Relaxed structures: SnS on PbI2

In the stack, the two sheets are strained by up to about 3% to share a cell.

The stack (I24Pb12S24Sn24), relaxed in r2SCAN+rVV10:
84
Lattice="11.9882 0 0 3.7064 17.6639 0 0 0 24.2964" pbc="T T F"
I 9.426 0.479 6.972
I 1.734 1.944 6.968
I 6.052 3.406 6.964
I 10.344 4.89 6.968
I 2.657 6.363 6.965
I 6.978 7.831 6.962
I 11.282 9.309 6.966
I 3.593 10.779 6.972
I 7.903 12.253 6.967
I 12.217 13.731 6.969
I 4.522 15.193 6.976
I 8.83 16.661 6.969
Pb 11.986 0.001 8.897
Pb 4.307 1.468 8.881
Pb 8.611 2.94 8.884
Pb 12.908 4.411 8.886
Pb 5.236 5.889 8.862
Pb 9.542 7.36 8.879
Pb 13.831 8.829 8.884
Pb 6.166 10.312 8.868
Pb 10.469 11.78 8.889
Pb 14.761 13.251 8.894
Pb 7.091 14.723 8.887
Pb 11.392 16.191 8.895
I 6.851 1.01 10.814
I 11.171 2.468 10.829
I 3.468 3.925 10.781
I 7.78 5.444 10.783
I 12.101 6.883 10.823
I 4.427 8.333 10.767
I 8.741 9.859 10.785
I 13.031 11.299 10.828
I 5.367 12.76 10.798
I 9.663 14.257 10.816
I 13.954 15.716 10.833
I 6.261 17.184 10.812
Sn 12.247 4.348 14.343
Sn 12.169 8.769 14.344
Sn 12.101 13.184 14.342
Sn 4.034 17.596 14.345
Sn 8.258 4.34 14.392
Sn 4.267 4.369 14.395
Sn 4.173 8.792 14.409
Sn 8.168 8.756 14.39
Sn 4.09 13.196 14.372
Sn 8.093 13.18 14.352
Sn 8.037 17.603 14.35
Sn 12.038 17.593 14.359
S 2.257 2.616 14.727
S 6.255 2.6 14.738
S 2.179 7.028 14.727
S 6.166 7.016 14.737
S 10.176 7.023 14.732
S 6.093 11.446 14.734
S 10.097 11.447 14.725
S 14.097 11.438 14.746
S 6.035 15.864 14.735
S 10.031 15.861 14.733
S 10.254 2.603 14.753
S 14.027 15.852 14.762
S 0.288 0.406 16.874
S 4.29 0.404 16.882
S 8.283 0.409 16.888
S 4.213 4.819 16.928
S 8.212 4.82 16.917
S 12.205 4.824 16.875
S 4.14 9.235 16.942
S 8.139 9.24 16.915
S 12.137 9.237 16.878
S 4.072 13.653 16.904
S 8.065 13.659 16.883
S 12.057 13.656 16.875
Sn 2.292 2.14 17.261
Sn 6.284 2.138 17.271
Sn 10.285 2.139 17.28
Sn 2.21 6.561 17.267
Sn 6.214 6.56 17.274
Sn 10.213 6.559 17.269
Sn 6.139 10.983 17.274
Sn 10.144 10.975 17.264
Sn 14.124 10.977 17.28
Sn 6.067 15.394 17.269
Sn 10.063 15.388 17.268
Sn 14.061 15.386 17.287
